Relaxed crystal structures

CdZnO2 (P-4m2), relaxed in r2SCAN:
{"group": "P-4m2", "cell": {"a": 3.363, "c": 4.902}, "sites": [["Zn", "1a", 0, 0, 0], ["Cd", "1c", 0.5, 0.5, 0.5], ["O", "2g", 0, 0.5, 0.2149]]}

KLiO2 (Pmmn), relaxed in r2SCAN:
{"group": "Pmmn", "origin": 1, "cell": {"a": 5.412, "b": 3.38, "c": 6}, "sites": [["K", "2a", 0, 0, 0.6551], ["Li", "2b", 0, 0.5, 0.1344], ["O", "4f", 0.1402, 0, 0.2255]]}

KLiO2 (Cmme), relaxed in r2SCAN:
{"group": "Cmme", "cell": {"a": 6.969, "b": 5.214, "c": 5.481}, "sites": [["K", "4g", 0, 0.25, 0.6626], ["Li", "4a", 0.25, 0, 0], ["O", "8n", 0.1074, 0.25, 0.1866]]}

KLiO2 (Cmme), relaxed in r2SCANh:
{"group": "Cmme", "cell": {"a": 6.958, "b": 5.196, "c": 5.471}, "sites": [["K", "4g", 0, 0.25, 0.6633], ["Li", "4a", 0.25, 0, 0], ["O", "8n", 0.1066, 0.25, 0.1865]]}

NaLiO2 (Cmme), relaxed in r2SCAN:
{"group": "Cmme", "cell": {"a": 7.484, "b": 5.001, "c": 4.526}, "sites": [["Na", "4g", 0, 0.25, 0.6784], ["Li", "4a", 0.25, 0, 0], ["O", "8n", 0.1007, 0.25, 0.1967]]}

RbLiO2 (Cmme), relaxed in r2SCAN:
{"group": "Cmme", "cell": {"a": 7.031, "b": 5.379, "c": 5.799}, "sites": [["Rb", "4g", 0, 0.25, 0.6641], ["Li", "4a", 0.25, 0, 0], ["O", "8n", 0.1065, 0.25, 0.1744]]}

KLiO2 (P21/m), relaxed in r2SCAN:
{"group": "P2_1/m", "cell": {"a": 5.635, "b": 3.423, "c": 5.733, "beta": 75.43}, "sites": [["K", "2e", 0.8005, 0.75, 0.3218], ["Li", "2e", 0.3585, 0.75, 0.1178], ["O", "2e", 0.4559, 0.25, 0.2248], ["O", "2e", 0.1938, 0.25, 0.2003]]}

KLiO2 (Cmc21), relaxed in r2SCAN:
{"group": "Cmc2_1", "cell": {"a": 3.391, "b": 6.108, "c": 9.942}, "sites": [["K", "4a", 0, 0.9796, 0], ["Li", "4a", 0, 0.3189, 0.2468], ["O", "4a", 0, 0.6378, 0.1816], ["O", "4a", 0, 0.7171, 0.3249]]}

KLiO2 (C2/m), relaxed in r2SCAN:
{"group": "C2/m", "cell": {"a": 11.053, "b": 3.311, "c": 5.804, "beta": 106.15}, "sites": [["K", "4i", 0.9239, 0, 0.711], ["Li", "4i", 0.7996, 0, 0.148], ["O", "4i", 0.3728, 0, 0.073], ["O", "4i", 0.344, 0, 0.3147]]}
